Relaxed surfaces of Ca2Ga3Si (Pmm2)

Miller indices refer to the conventional cell with roughly a = 4.2 Å, b = 4.4 Å, c = 7.3 Å. A slab's termination, or an adsorbate's site, needn't be the most stable one. Unless it was free, the lattice is the bulk crystal's, which may come from another functional.

A (111) slab (10 Ca, 15 Ga and 5 Si atoms), relaxed in r2SCAN+rVV10 with the first 6 atoms held:
30
Lattice="6.0533 0 0 2.8588 7.8021 0 0 0 27.1016" pbc="T T F"
Ga 6.557 1.983 13.082
Ga 7.986 5.896 13.087
Ca 4.96 6.976 13.541
Ca 3.53 3.11 13.555
Ga 5.127 0.313 14.019
Si 6.557 4.179 14.005
Ga 5.064 0.27 7.639
Ga 6.575 4.209 7.626
Ca 1.865 1.443 7.92
Ca 3.316 5.405 7.945
Ga 4.814 2.624 8.291
Si 6.265 6.48 8.426
Ga 3.352 3.162 10.209
Ga 4.778 7.043 10.288
Ca 4.939 0.341 10.771
Ca 6.366 4.277 10.792
Ga 1.925 1.484 11.206
Si 3.368 5.332 11.239
Ga 3.684 0.823 15.876
Ga 5.124 4.738 15.861
Ca 6.73 1.951 16.318
Ca 2.141 5.803 16.277
Si 3.683 3.036 16.782
Ga 5.201 6.918 16.946
Ga 2.168 3.621 18.643
Ga 3.591 7.523 18.714
Ca 5.157 4.625 19.146
Ca 3.79 0.907 19.184
Si 6.689 1.978 19.442
Ga 7.878 5.943 19.442

A (012) slab (10 Ca, 15 Ga and 5 Si atoms), relaxed in r2SCAN+rVV10 with the first 6 atoms held:
30
Lattice="4.16 0 0 0 11.3618 0 0 0 27.1058" pbc="T T F"
Ga 0 2.078 13.107
Si 2.08 7.782 13.078
Ca 2.08 4.562 13.543
Ca 0 10.219 13.572
Ga 2.08 1.332 14.018
Ga 0 7.006 14.028
Si 2.08 1.235 7.59
Ga 0 7.07 7.641
Ca 2.08 9.302 7.887
Ca 0 3.485 7.956
Ga 0 0.349 8.45
Ga 2.08 5.96 8.408
Ga 0 9.982 10.238
Si 2.08 4.421 10.276
Ca 2.08 1.147 10.774
Ca 0 6.809 10.83
Ga 0 3.606 11.234
Ga 2.08 9.305 11.234
Ga 0 5.51 15.923
Si 2.08 11.157 15.856
Ca 0 2.275 16.331
Ca 2.08 7.981 16.3
Ga 2.08 4.697 16.814
Ga 0 10.456 16.904
Si 2.08 3.138 18.695
Ga 0 8.823 18.761
Ca 0 5.496 19.162
Ca 2.08 11.232 19.203
Ga 0 2.071 19.512
Ga 2.08 7.757 19.49

A (013) slab (10 Ca, 15 Ga and 5 Si atoms), relaxed in r2SCAN+rVV10 with the first 9 atoms held:
30
Lattice="4.16 0 0 0 15.0259 0 0 0 25.5371" pbc="T T F"
Ga 0 7.362 11.72
Ca 2.08 9.884 11.688
Ga 0 12.375 11.712
Si 2.08 1.798 12.74
Ca 0 4.284 12.773
Ga 2.08 6.799 12.754
Ga 0 1.21 13.817
Ga 0 11.223 13.825
Ca 2.08 13.745 13.793
Ga 0 1.476 8.196
Si 2.08 9.302 8.571
Ca 0 11.524 8.663
Ga 2.08 0.048 8.815
Ga 0 3.673 9.378
Ca 2.08 6.068 9.579
Ga 0 8.537 9.55
Ga 2.08 2.532 10.337
Si 2.08 13.032 10.477
Ca 0 0.302 11.025
Si 2.08 5.583 14.84
Ca 0 8.109 14.821
Ga 2.08 10.645 14.867
Ca 2.08 2.555 15.873
Ga 0 0.133 16.053
Ga 0 4.993 16.066
Ga 2.08 14.185 16.934
Si 2.08 9.49 16.999
Ca 0 11.899 17.014
Ca 2.08 6.465 17.827
Ga 0 8.599 17.981

A (011) slab (8 Ca, 12 Ga and 4 Si atoms), relaxed in r2SCAN+rVV10 with the first 10 atoms held:
24
Lattice="4.16 0 0 0 8.4308 0 0 0 29.4024" pbc="T T F"
Ga 2.08 6.786 11.876
Ca 2.08 1.561 12.493
Si 2.08 4.754 13.118
Ga 0 3.707 13.758
Ca 0 6.891 14.389
Ga 0 1.653 15.014
Ga 2.08 0.649 15.628
Ca 2.08 3.854 16.245
Si 2.08 7.047 16.87
Ga 0 6.001 17.51
Ga 0 6.255 8.321
Ca 2.08 8.242 8.477
Ga 2.08 4.978 8.68
Si 2.08 2.671 9.423
Ga 0 1.619 10.154
Ca 0 4.525 10.864
Ga 0 7.67 10.867
Ca 0 0.737 18.148
Ga 0 3.852 18.645
Ga 2.08 2.965 19.498
Ca 2.08 6.084 19.937
Si 2.08 0.774 20.717
Ga 0 7.905 21.127
Ca 0 2.74 21.602

A (103) slab (20 Ca, 30 Ga and 10 Si atoms), relaxed in r2SCAN+rVV10 with the first 12 atoms held:
60
Lattice="8.7948 0 0 0 14.4045 0 0 0 23.3627" pbc="T T F"
Si 2.199 2.364 11.665
Si 6.596 2.364 11.665
Ga 2.199 4.779 11.689
Ga 6.596 4.779 11.689
Ca 0 7.165 11.665
Ca 4.397 7.165 11.665
Ga 2.199 9.585 11.697
Ga 6.596 9.585 11.697
Ga 2.199 11.975 11.678
Ga 6.596 11.975 11.678
Ca 0 14.387 11.698
Ca 4.397 14.387 11.698
Ga 1.344 2.374 7.368
Ga 7.45 2.374 7.368
Ga 1.339 4.853 7.394
Ga 7.456 4.853 7.394
Ca 0 7.638 7.386
Si 2.306 9.541 7.523
Si 6.489 9.541 7.523
Ga 2.877 11.86 7.506
Ga 5.917 11.86 7.506
Ca 0 14.031 7.473
Ca 4.397 0.099 7.56
Ca 4.397 7.278 7.598
Ga 2.28 1.264 9.481
Ga 6.515 1.264 9.481
Ca 4.397 3.673 9.513
Si 2.202 5.92 9.493
Si 6.593 5.92 9.493
Ca 0 10.761 9.499
Ga 2.118 13.192 9.533
Ga 6.677 13.192 9.533
Ga 2.171 8.369 9.602
Ga 6.624 8.369 9.602
Ca 4.397 10.614 9.803
Ca 0 3.572 9.998
Ca 4.397 3.527 13.326
Ca 0 10.748 13.721
Ga 2.263 8.411 13.8
Ga 6.532 8.411 13.8
Ca 4.397 10.804 13.848
Si 2.238 13.166 13.762
Si 6.557 13.166 13.762
Ga 2.11 1.217 13.861
Ga 6.685 1.217 13.861
Ca 0 3.58 13.854
Ga 2.132 5.943 13.917
Ga 6.663 5.943 13.917
Ca 4.397 13.969 15.838
Ca 0 14.388 15.785
Ca 0 7.453 15.852
Si 2.118 9.626 15.854
Si 6.677 9.626 15.854
Ga 1.879 11.992 15.946
Ga 6.916 11.992 15.946
Ga 3.077 2.322 15.997
Ga 5.718 2.322 15.997
Ga 3.097 4.792 15.962
Ga 5.698 4.792 15.962
Ca 4.397 7.658 16.009

A (025) slab (18 Ca, 27 Ga and 9 Si atoms), relaxed in r2SCAN+rVV10 with the first 21 atoms held:
54
Lattice="4.16 0 0 0 26.2754 0 0 0 26.2477" pbc="T T F"
Ga 0 17.878 11.121
Ca 2.08 20.395 11.291
Ga 0 22.876 11.515
Si 2.08 12.25 11.692
Ca 0 14.725 11.925
Ga 2.08 17.234 12.106
Ga 0 6.58 12.325
Ca 2.08 9.097 12.495
Ga 0 11.578 12.719
Si 2.08 0.952 12.896
Ca 0 3.427 13.128
Ga 2.08 5.936 13.31
Ga 0 21.558 13.529
Ca 2.08 24.075 13.699
Ga 0 0.28 13.922
Si 2.08 15.93 14.099
Ca 0 18.405 14.332
Ga 2.08 20.914 14.514
Ga 0 10.26 14.733
Ca 2.08 12.777 14.903
Ga 0 15.258 15.126
Si 2.08 20.106 8.133
Ga 0 0.995 8.337
Ca 0 22.329 8.408
Ga 0 14.579 8.756
Ca 2.08 16.845 8.813
Ga 2.08 25.795 8.836
Ga 0 19.295 9.08
Si 2.08 8.773 9.348
Ca 0 11.055 9.482
Ga 2.08 13.562 9.646
Ga 0 3.094 9.688
Ca 2.08 5.471 10.087
Ga 0 7.947 10.257
Si 2.08 23.646 10.348
Ga 2.08 1.884 10.56
Ca 0 25.884 11.065
Si 2.08 4.553 15.29
Ca 0 7.077 15.477
Ga 2.08 9.585 15.727
Ca 2.08 1.456 16.076
Ga 0 25.312 16.074
Ga 0 3.876 16.467
Si 2.08 19.567 16.56
Ca 0 21.964 16.766
Ga 2.08 24.256 16.869
Ga 0 13.932 17.225
Ca 2.08 16.368 17.361
Ga 0 18.604 17.502
Si 2.08 8.268 17.769
Ca 0 10.653 17.965
Ga 2.08 12.943 18.057
Ca 2.08 5.18 18.345
Ga 0 7.291 18.67

A (010) slab (16 Ca, 24 Ga and 8 Si atoms), relaxed in r2SCAN+rVV10:
48
Lattice="4.16 0 0 0 14.3862 0 0 0 32.6097" pbc="T T F"
Ca 0 7.241 7.794
Ca 2.08 10.834 7.815
Ga 0 2.399 9.646
Si 2.08 6.03 9.639
Ga 0 9.62 9.622
Ga 2.08 1.222 9.719
Ga 0 4.779 9.693
Si 2.08 13.249 9.666
Ga 0 12.057 9.86
Ga 2.08 8.417 9.978
Ca 0 0.03 11.904
Ca 2.08 3.642 11.869
Ca 0 7.174 11.929
Ca 2.08 10.849 11.948
Ga 2.08 8.423 14
Ga 0 12.013 14.037
Ga 2.08 1.238 14.062
Ga 0 4.81 14.089
Si 2.08 6.035 14.122
Si 2.08 13.239 14.15
Ga 0 2.405 14.171
Ga 0 9.6 14.19
Ca 0 0.01 16.308
Ca 2.08 3.646 16.308
Ca 0 7.203 16.301
Ca 2.08 10.839 16.302
Ga 0 2.407 18.42
Ga 0 9.598 18.439
Si 2.08 6.046 18.46
Ga 2.08 8.431 18.548
Ga 0 12.003 18.521
Si 2.08 13.229 18.488
Ga 2.08 1.23 18.61
Ga 0 4.82 18.573
Ca 2.08 3.656 20.662
Ca 0 7.223 20.706
Ca 2.08 10.835 20.741
Ca 0 14.367 20.681
Ga 2.08 1.224 22.632
Ga 0 4.864 22.75
Si 2.08 6.056 22.944
Ga 2.08 8.416 22.89
Ga 0 11.972 22.917
Ga 0 2.427 22.988
Ga 0 9.592 22.964
Si 2.08 13.223 22.971
Ca 0 0.048 24.816
Ca 2.08 3.641 24.794

A (023) slab (28 Ca, 42 Ga and 14 Si atoms), relaxed in r2SCAN+rVV10 with the first 30 atoms held:
84
Lattice="4.16 0 0 0 39.0384 0 0 0 26.364" pbc="T T F"
Ga 2.08 0.065 11.546
Ca 2.08 3.33 11.536
Si 2.08 6.583 11.536
Ga 2.08 19.584 11.546
Ca 2.08 22.849 11.536
Si 2.08 26.102 11.536
Ga 0 5.679 12.365
Ca 0 8.925 12.372
Ga 0 12.178 12.372
Ga 0 25.198 12.365
Ca 0 28.444 12.372
Ga 0 31.697 12.372
Ga 2.08 11.311 13.167
Ca 2.08 14.575 13.157
Si 2.08 17.829 13.156
Ga 2.08 30.83 13.167
Ca 2.08 34.094 13.157
Si 2.08 37.348 13.156
Ca 0 0.651 13.992
Ga 0 3.905 13.992
Ga 0 16.925 13.986
Ca 0 20.17 13.992
Ga 0 23.424 13.992
Ga 0 36.444 13.986
Ga 2.08 3.037 14.787
Ca 2.08 6.302 14.777
Si 2.08 9.555 14.777
Ga 2.08 22.556 14.787
Ca 2.08 25.821 14.777
Si 2.08 29.075 14.777
Ca 0 14.785 7.694
Ga 0 18.035 7.757
Ca 2.08 0.891 8.033
Ca 2.08 20.163 8.237
Ga 0 37.891 8.241
Ga 2.08 16.831 8.278
Si 2.08 3.962 8.414
Si 2.08 23.381 8.401
Ga 2.08 36.636 8.76
Ca 0 6.102 9.115
Ca 0 25.54 9.1
Ga 0 2.971 9.185
Ga 0 9.543 9.198
Ga 0 22.398 9.162
Ga 0 29.041 9.238
Ca 2.08 31.187 9.831
Ga 2.08 8.411 9.916
Ca 2.08 11.622 9.928
Si 2.08 14.875 9.869
Ga 2.08 27.882 9.889
Si 2.08 34.459 9.898
Ga 0 0.739 10.405
Ga 0 20.408 10.65
Ga 0 33.509 10.709
Ga 0 13.984 10.766
Ca 0 17.203 10.809
Ca 0 36.589 10.997
Ca 0 11.896 15.587
Ga 0 15.117 15.585
Ca 0 31.442 15.574
Ga 0 8.72 15.729
Ga 0 28.201 15.688
Ga 0 34.697 15.703
Si 2.08 1.232 16.434
Ca 2.08 17.541 16.372
Si 2.08 20.737 16.443
Ga 2.08 14.29 16.48
Ca 2.08 37.039 16.473
Ga 2.08 33.798 16.557
Ga 0 0.09 17.135
Ca 0 3.473 17.233
Ga 0 19.588 17.154
Ca 0 23.003 17.224
Ga 0 6.754 17.254
Ga 0 26.374 17.352
Ga 2.08 5.631 17.86
Ga 2.08 25.18 17.875
Si 2.08 31.849 17.922
Ca 2.08 9.016 18.079
Si 2.08 12.362 18.104
Ca 2.08 28.696 18.075
Ca 0 14.409 18.617
Ga 0 11.131 18.716
Ga 0 30.847 18.67

A (311) slab (16 Ca, 24 Ga and 8 Si atoms), relaxed in r2SCAN+rVV10 with the first 18 atoms held:
48
Lattice="8.4308 0 0 -1.5498 11.9997 0 0 0 25.8628" pbc="T T F"
Ga 3.174 3.481 11.414
Ga 2.389 9.487 11.412
Ca -0.01 2.89 11.633
Ca -0.817 8.908 11.626
Ga 5.228 2.304 11.85
Si 4.421 8.322 11.843
Ga 0.095 5.968 12.713
Ga -0.669 11.962 12.715
Ca 5.32 5.389 12.927
Ca 4.577 11.37 12.934
Si 2.127 4.803 13.143
Ga 1.384 10.784 13.15
Ga 6.232 2.449 14.013
Ga 5.468 8.443 14.016
Ca 3.027 1.87 14.227
Ca 2.284 7.851 14.234
Si -0.167 1.284 14.444
Ga -0.909 7.265 14.451
Ca 7.406 7.499 7.772
Ga 2.113 7.339 7.891
Si 4.446 6.783 7.951
Ga 0.657 5.081 8.588
Ga -0.97 10.328 8.816
Ca 5.244 3.967 9.004
Ca 4.452 9.863 8.962
Ga 1.296 9.392 9.13
Si 2.233 3.402 9.243
Ga 6.069 0.871 10.006
Ca 2.913 0.486 10.136
Ga 5.448 7.045 10.1
Ga 7.522 5.756 10.474
Si 6.66 11.862 10.513
Ca 2.415 6.411 10.667
Ca -0.837 10.246 15.147
Ga 2.433 10.99 15.346
Ga 3.21 4.947 15.362
Ca 0.069 4.32 15.614
Ga 5.416 3.956 15.823
Si 4.522 9.806 15.764
Ga 0.237 7.53 16.679
Ca 5.784 0.997 16.789
Ca 5.372 6.924 16.785
Ga 0.371 0.775 16.907
Si 2.324 6.433 17.039
Ga 1.027 11.732 17.339
Ga 5.719 10.582 17.853
Ca 2.642 9.236 18.031
Ga -0.393 9.673 18.033

A (121) slab (24 Ca, 36 Ga and 12 Si atoms), relaxed in r2SCAN+rVV10 with the first 28 atoms held:
72
Lattice="9.4013 0 0 2.0755 14.9171 0 0 0 26.2893" pbc="T T F"
Ca 9.176 2.221 11.273
Ca 7.316 5.972 11.263
Ca 5.513 9.679 11.273
Ca 3.653 13.431 11.263
Ga 6.293 0.823 11.893
Ga 4.471 4.545 11.896
Ga 2.63 8.281 11.893
Ga 10.209 12.003 11.896
Ga 6.313 3.128 12.524
Si 4.453 6.879 12.514
Ga 2.65 10.586 12.524
Si 10.191 14.338 12.514
Ca 3.418 1.738 13.14
Ca 1.616 5.445 13.15
Ca 9.157 9.197 13.14
Ca 7.354 12.904 13.15
Ga 0.573 0.31 13.772
Ga 8.134 4.047 13.769
Ga 6.312 7.769 13.772
Ga 4.471 11.505 13.769
Si 0.555 2.645 14.391
Ga 8.154 6.352 14.4
Si 6.293 10.103 14.391
Ga 4.491 13.81 14.4
Ca 7.119 1.211 15.026
Ca 5.259 4.962 15.016
Ca 3.457 8.669 15.026
Ca 10.998 12.421 15.016
Ca 9.021 6.815 7.784
Ca 5.358 14.273 7.784
Ga 8.014 1.622 8.298
Ga 6.269 5.478 8.348
Ga 4.352 9.081 8.298
Ga 2.606 12.937 8.348
Ga 8.264 4.046 8.721
Ga 4.601 11.505 8.721
Si 0.665 0.408 8.815
Si 6.404 7.866 8.815
Ca 5.434 2.771 9.37
Ca 3.635 6.396 9.409
Ca 1.771 10.23 9.37
Ca 9.374 13.854 9.409
Ga 0.798 4.988 9.875
Ga 6.536 12.447 9.875
Ga 2.585 1.368 9.972
Ga 8.323 8.826 9.972
Ga 10.2 7.353 10.569
Ga 6.537 14.811 10.569
Si 2.61 3.66 10.662
Si 8.349 11.119 10.662
Ga 2.441 3.545 15.604
Ga 10.011 7.309 15.645
Ga 8.179 11.004 15.604
Ga 6.348 14.768 15.645
Si 2.395 5.827 16.356
Si 8.133 13.285 16.356
Ga 4.205 2.169 16.465
Ga 9.944 9.627 16.465
Ca 1.357 0.833 16.903
Ca 9.046 4.329 16.904
Ca 7.095 8.291 16.903
Ca 5.383 11.787 16.904
Ga 4.413 6.771 17.412
Ga 10.152 14.229 17.412
Ga 6.224 3.129 17.469
Ga 2.561 10.587 17.469
Ga 6.542 5.556 17.919
Ga 2.879 13.014 17.919
Si 8.062 1.653 17.989
Si 4.399 9.112 17.989
Ca 5.393 0.361 18.488
Ca 1.73 7.82 18.488

A (010) slab (8 Ca, 12 Ga and 4 Si atoms), relaxed in r2SCAN+rVV10 with the first 12 atoms held:
24
Lattice="4.16 0 0 0 7.1931 0 0 0 30.411" pbc="T T F"
Ca 0 0.011 11.907
Ca 2.08 3.646 11.907
Ga 2.08 1.233 14.106
Ga 0 2.41 14.106
Ga 0 4.817 14.106
Si 2.08 6.044 14.106
Ca 0 0.011 16.305
Ca 2.08 3.646 16.305
Ga 2.08 1.233 18.504
Ga 0 2.41 18.504
Ga 0 4.817 18.504
Si 2.08 6.044 18.504
Ca 2.08 3.672 7.668
Ca 0 7.18 7.663
Ga 0 2.408 9.445
Si 2.08 6.045 9.541
Ga 2.08 1.237 9.938
Ga 0 4.815 9.982
Ca 0 0.001 20.707
Ca 2.08 3.659 20.764
Ga 0 2.42 22.785
Si 2.08 6.048 22.821
Ga 2.08 1.205 22.894
Ga 0 4.861 22.927

A (101) slab (16 Ca, 24 Ga and 8 Si atoms), relaxed in r2SCAN+rVV10 with the first 16 atoms held:
48
Lattice="8.3094 0 0 0 8.7948 0 0 0 28.2354" pbc="T T F"
Si 4.097 2.199 12.304
Ga 8.285 2.199 12.322
Si 4.097 6.596 12.304
Ga 8.285 6.596 12.322
Ca 2.052 0 13.523
Ca 6.174 0 13.504
Ca 2.052 4.397 13.523
Ca 6.174 4.397 13.504
Ga 4.118 2.199 14.718
Ga 8.262 2.199 14.712
Ga 4.118 6.596 14.718
Ga 8.262 6.596 14.712
Si 2.015 2.199 15.905
Ga 6.202 2.199 15.924
Si 2.015 6.596 15.905
Ga 6.202 6.596 15.924
Ga 7.551 1.27 7.608
Ga 7.551 7.525 7.608
Ga 3.434 3.01 7.995
Ga 3.434 5.785 7.995
Ga 1.684 1.359 8.345
Ga 1.684 7.436 8.345
Si 5.852 2.539 8.726
Si 5.852 6.255 8.726
Ca 8.247 4.397 9.682
Ca 4.194 0 9.784
Ca 8.18 0 10.325
Ca 4.265 4.397 10.409
Ga 2.042 2.237 10.924
Ga 2.042 6.557 10.924
Ga 6.187 2.157 11.108
Ga 6.187 6.638 11.108
Ca 4.091 0 17.138
Ca 4.094 4.397 17.125
Ca 8.283 0 17.154
Ca 8.289 4.397 17.16
Ga 2.064 2.19 18.313
Ga 6.156 2.199 18.329
Ga 2.064 6.604 18.313
Ga 6.156 6.596 18.329
Si 8.27 2.2 19.59
Si 8.27 6.595 19.59
Ga 4.106 2.206 19.771
Ga 4.106 6.589 19.771
Ca 6.236 0 20.447
Ca 1.984 0 20.467
Ca 1.983 4.397 20.467
Ca 6.237 4.397 20.452

A (121) slab (12 Ca, 18 Ga and 6 Si atoms), relaxed in r2SCAN+rVV10 with the first 16 atoms held:
36
Lattice="8.3094 0 0 4.1442 8.4386 0 0 0 25.6636" pbc="T T F"
Ga 2.058 3.972 10.647
Si 6.18 3.955 10.637
Ca 2.029 0.761 11.263
Ca 6.217 0.777 11.273
Ga 6.201 6.017 11.896
Ga 10.345 6.011 11.893
Si 4.097 7.029 12.514
Ga 8.285 7.045 12.524
Ca 8.256 3.834 13.14
Ca 4.134 3.851 13.15
Ga 4.118 0.646 13.769
Ga 8.284 0.651 13.772
Ga 2.058 1.68 14.4
Si 6.18 1.664 14.391
Ca 6.174 6.908 15.016
Ca 10.361 6.924 15.026
Ca 2.031 2.747 7.794
Ca 6.212 2.759 7.781
Ga 10.374 7.924 8.258
Ga 6.159 7.979 8.285
Ga 4.141 0.783 8.573
Si 8.256 0.776 8.721
Ca 8.255 6.103 9.407
Ca 4.127 6.103 9.451
Ga 4.126 2.897 9.96
Ga 8.27 2.949 9.965
Ga 6.204 3.781 15.604
Ga 2.036 3.742 15.733
Si 4.111 4.763 16.268
Ga 8.262 4.806 16.335
Ca 8.174 1.65 16.958
Ca 4.25 1.687 16.991
Ga 4.085 6.911 17.421
Ga 8.337 6.998 17.412
Ga 6.196 8.225 17.755
Si 10.376 8.075 17.901

A (122) slab (14 Ca, 21 Ga and 7 Si atoms), relaxed in r2SCAN+rVV10 with the first 16 atoms held:
42
Lattice="8.4308 0 0 2.2936 9.1268 0 0 0 26.7233" pbc="T T F"
Ga 9.311 6.304 11.228
Si 8.264 8.463 11.5
Ca 6.127 6.045 11.803
Ga 3.938 3.639 12.077
Ga 2.934 5.788 12.373
Ca 9.164 3.385 12.64
Ga 7.018 0.969 12.938
Si 5.971 3.128 13.21
Ca 3.834 0.71 13.513
Ga 3.938 7.431 13.788
Ga 0.641 0.453 14.083
Ca 9.164 7.178 14.35
Ga 7.018 4.761 14.648
Si 5.971 6.921 14.92
Ca 3.834 4.502 15.223
Ga 1.645 2.097 15.498
Ca 2.661 0.915 7.738
Ga 2.945 7.726 8.018
Si 8.096 0.775 8.215
Ca 8.428 7.556 8.457
Ga 6.035 4.925 8.733
Ga 5.282 7.249 8.756
Ca 2.998 4.947 9.214
Ga 0.798 2.528 9.482
Si 8.213 4.693 9.767
Ca 6.149 2.193 10.042
Ga 6.226 8.927 10.315
Ga 2.96 2.027 10.559
Ca 3.042 8.721 10.985
Ca 6.785 1.78 15.842
Ga 8.883 4.175 16.141
Ga 7.128 8.592 16.284
Si 3.737 1.578 16.652
Ca 3.987 8.182 16.952
Ga 1.755 5.951 17.279
Ga 9.228 8.18 17.5
Ga 4.981 3.364 17.82
Ca 6.835 5.948 17.855
Si 3.891 5.436 18.282
Ga 8.372 0.914 18.358
Ga 7.426 3.188 18.438
Ca 1.956 3.085 18.657

A (031) slab (16 Ca, 24 Ga and 8 Si atoms), relaxed in r2SCAN+rVV10 with the first 20 atoms held:
48
Lattice="4.16 0 0 0 22.0228 0 0 0 27.7052" pbc="T T F"
Ga 0 13.085 11.577
Ca 0 0.889 11.819
Ga 0 10.727 12.058
Ga 2.08 9.573 12.293
Ca 2.08 19.425 12.529
Si 2.08 7.24 12.769
Ga 0 6.037 13.014
Ca 0 15.864 13.255
Ga 0 3.678 13.494
Ga 2.08 2.525 13.729
Ca 2.08 12.377 13.966
Si 2.08 0.191 14.205
Ga 0 21.012 14.45
Ca 0 8.816 14.691
Ga 0 18.653 14.931
Ga 2.08 17.5 15.166
Ca 2.08 5.328 15.402
Si 2.08 15.166 15.641
Ga 0 13.963 15.886
Ca 0 1.767 16.128
Ca 0 0.272 7.851
Ca 2.08 18.68 8.361
Ca 0 14.981 9.077
Ga 2.08 1.815 9.42
Ga 0 3.111 9.469
Ca 2.08 11.528 9.783
Si 2.08 21.381 9.856
Ga 0 17.711 10.335
Ga 0 20.175 10.296
Ca 0 7.966 10.561
Ga 2.08 16.677 11.047
Ca 2.08 4.46 11.162
Si 2.08 14.284 11.257
Ga 0 11.585 16.343
Ga 2.08 10.41 16.614
Ca 2.08 20.308 16.919
Si 2.08 8.088 16.958
Ga 0 6.937 17.28
Ca 0 16.729 17.563
Ga 0 4.534 17.665
Ga 2.08 3.356 18.039
Ca 2.08 13.167 18.287
Si 2.08 1.027 18.448
Ga 0 21.905 18.795
Ga 0 19.462 19.196
Ga 2.08 18.271 19.605
Si 2.08 15.899 19.837
Ga 0 14.672 19.922

A (131) slab (16 Ca, 24 Ga and 8 Si atoms), relaxed in r2SCAN+rVV10 with the first 18 atoms held:
48
Lattice="8.3094 0 0 2.0615 11.664 0 0 0 26.1144" pbc="T T F"
Ga 2.036 6.938 11.36
Ga 6.201 6.944 11.362
Ca 2.029 1.655 11.583
Ca 6.217 1.672 11.59
Si 4.097 8.042 11.809
Ga 8.285 8.06 11.816
Ga 4.118 10.279 12.72
Ga 8.262 10.273 12.717
Ca 4.134 5.008 12.948
Ca 8.256 4.99 12.941
Si 2.015 11.378 13.167
Ga 6.202 11.395 13.174
Ga 4.118 1.945 14.075
Ga 8.284 1.95 14.077
Ca 2.052 8.343 14.305
Ca 6.174 8.325 14.298
Si 6.18 3.049 14.524
Ga 2.058 3.067 14.532
Ca 2.022 3.053 7.811
Ca 6.221 3.084 7.775
Ga 8.295 11.575 8.829
Ga 4.147 1.233 8.942
Ga 4.077 11.641 8.861
Ca 8.237 6.56 9.033
Si 8.253 1.256 9.085
Ca 4.153 6.57 9.059
Ga 4.138 3.571 9.877
Ga 8.26 3.627 9.886
Ca 6.179 9.962 10.247
Ca 2.044 9.976 10.295
Si 6.171 4.646 10.599
Ga 2.07 4.656 10.56
Ga 6.213 5.295 15.438
Ga 2.037 5.3 15.516
Ca 4.061 11.588 15.597
Ca 8.303 11.653 15.661
Si 4.118 6.383 15.871
Ga 8.266 6.45 15.931
Ga 4.082 8.543 16.917
Ga 8.245 8.668 16.92
Ca 4.271 3.337 17.038
Ca 8.277 3.343 17.009
Si 2.029 9.721 17.159
Ga 6.113 9.807 17.262
Ga 8.274 0.257 18.128
Ga 4.42 0.346 18.313
Ga 2.189 1.255 18.366
Si 6.369 1.625 18.369

A (131) slab (16 Ca, 24 Ga and 8 Si atoms), relaxed in r2SCAN+rVV10 with the first 18 atoms held:
48
Lattice="8.3094 0 0 2.0615 11.664 0 0 0 26.1117" pbc="T T F"
Ga 4.118 1.945 11.583
Ga 8.284 1.95 11.585
Ca 2.052 8.343 11.813
Ca 6.174 8.325 11.806
Si 6.18 3.049 12.032
Ga 2.058 3.067 12.04
Ga 2.036 5.28 12.941
Ga 6.201 5.286 12.943
Ca 6.217 0.014 13.171
Ca 4.091 11.661 13.164
Si 4.097 6.384 13.39
Ga 8.285 6.402 13.397
Ga 4.118 8.621 14.301
Ga 8.262 8.615 14.298
Ca 4.134 3.35 14.529
Ca 8.256 3.332 14.522
Si 2.015 9.72 14.748
Ga 6.202 9.737 14.755
Ga 4.066 3.96 7.593
Ga 8.139 3.235 7.682
Ga 1.817 4.628 7.914
Si 6.232 4.673 8.057
Ga 2.141 6.914 8.747
Ga 6.17 6.977 8.78
Ca 6.164 1.642 9.147
Ca 1.972 1.651 9.074
Ga 8.325 7.992 9.271
Si 4.124 8.005 9.409
Ga 4.094 10.277 10.136
Ga 8.283 10.233 10.156
Ca 8.242 5.016 10.42
Ca 4.149 5.043 10.512
Ga 6.197 11.382 10.603
Si 2.013 11.368 10.679
Ga 4.116 0.355 15.547
Ga 8.287 0.37 15.477
Ca 2.112 6.67 15.857
Ca 6.12 6.678 15.857
Si 6.2 1.399 16.147
Ga 2.045 1.423 16.274
Ga 6.221 3.763 17.023
Ga 2.027 3.792 17.057
Ca 4.089 10.135 17.052
Ca 8.282 10.113 17.074
Si 4.126 4.891 17.293
Ga 8.268 5.139 17.305
Ca 4.152 1.95 18.315
Ca 8.249 1.923 18.317

A (122) slab (14 Ca, 21 Ga and 7 Si atoms), relaxed in r2SCAN+rVV10 with the first 16 atoms held:
42
Lattice="8.4308 0 0 2.2936 9.1268 0 0 0 26.7163" pbc="T T F"
Ga 0.641 0.453 11.226
Ca 9.164 7.178 11.493
Ga 7.018 4.761 11.791
Si 5.971 6.921 12.063
Ca 3.834 4.502 12.366
Ga 1.645 2.097 12.64
Ga 9.071 4.245 12.936
Ca 6.87 1.843 13.203
Ga 7.018 8.554 13.501
Si 3.677 1.586 13.773
Ca 3.834 8.294 14.076
Ga 1.645 5.889 14.35
Ga 9.071 8.038 14.646
Ca 6.87 5.635 14.913
Ga 4.724 3.219 15.211
Si 3.677 5.378 15.483
Ca 2.72 8.482 8.059
Ga 5.748 8.534 8.059
Ga 2.301 1.577 8.433
Ga 8.988 6.16 8.539
Si 8.119 8.396 8.703
Ca 6.028 5.75 8.874
Ga 3.71 3.461 9.362
Ga 2.836 5.713 9.429
Ca 9.01 3.456 9.789
Ga 6.946 0.953 10.045
Si 5.897 3.105 10.372
Ga 4.076 7.466 10.687
Ca 3.944 0.701 10.84
Ca 1.508 2.972 15.745
Ga 7.816 0.556 16.069
Ga 6.743 2.715 16.459
Ca 4.584 0.304 16.623
Ga 4.801 6.994 16.948
Si 3.687 9.102 17.288
Ca 10.029 6.646 17.515
Ga 7.778 4.426 17.906
Ga 7.011 6.745 18.021
Ca 4.527 4.144 18.27
Ga 2.704 1.75 18.453
Si 1.562 3.84 18.764
Ca 8.003 1.601 18.974
